Relaxed structures: I41/amd Sn(101) on Cmce P(010)

3 cells of Sn(101) on 4 of P(010), with [10-1] along [100]; the film is strained by +2.4% and −1.1% in the plane and +0.0% along its normal. The learned potential PET-MAD placed the film on the substrate, for up to three pairs of terminations. DFT then relaxed up to 6 Å on each side of the interface, with the rest of the substrate held and the rest of the film rigid, and the same atoms of each slab alone.

The strained slab of I41/amd Sn(101) alone (Sn30), relaxed in r2SCAN+rVV10:
30
Lattice="-6.5743 0 0 -3.2871 -8.9673 0 0 0 25.6" pbc="T T F"
Sn -8.472 -7.309 7.384
Sn -5.184 -4.32 7.384
Sn -1.897 -1.331 7.384
Sn -5.521 -7.318 7.46
Sn -2.234 -4.329 7.46
Sn -5.521 -1.34 7.46
Sn -3.689 -7.285 9.841
Sn -6.976 -4.296 9.842
Sn -3.689 -1.307 9.842
Sn -7.156 -7.301 10.223
Sn -3.869 -4.312 10.223
Sn -0.582 -1.323 10.223
Sn -5.146 -7.311 12.511
Sn -1.859 -4.322 12.511
Sn -5.146 -1.332 12.511
Sn -8.737 -7.311 13.083
Sn -5.45 -4.322 13.083
Sn -2.163 -1.333 13.083
Sn -6.741 -7.314 15.483
Sn -3.454 -4.325 15.483
Sn -6.741 -1.336 15.483
Sn -3.681 -7.315 15.781
Sn -6.969 -4.326 15.781
Sn -3.681 -1.337 15.781
Sn -8.375 -7.313 18.17
Sn -5.088 -4.324 18.17
Sn -1.801 -1.335 18.17
Sn -5.362 -7.312 18.387
Sn -2.075 -4.322 18.387
Sn -5.362 -1.333 18.387
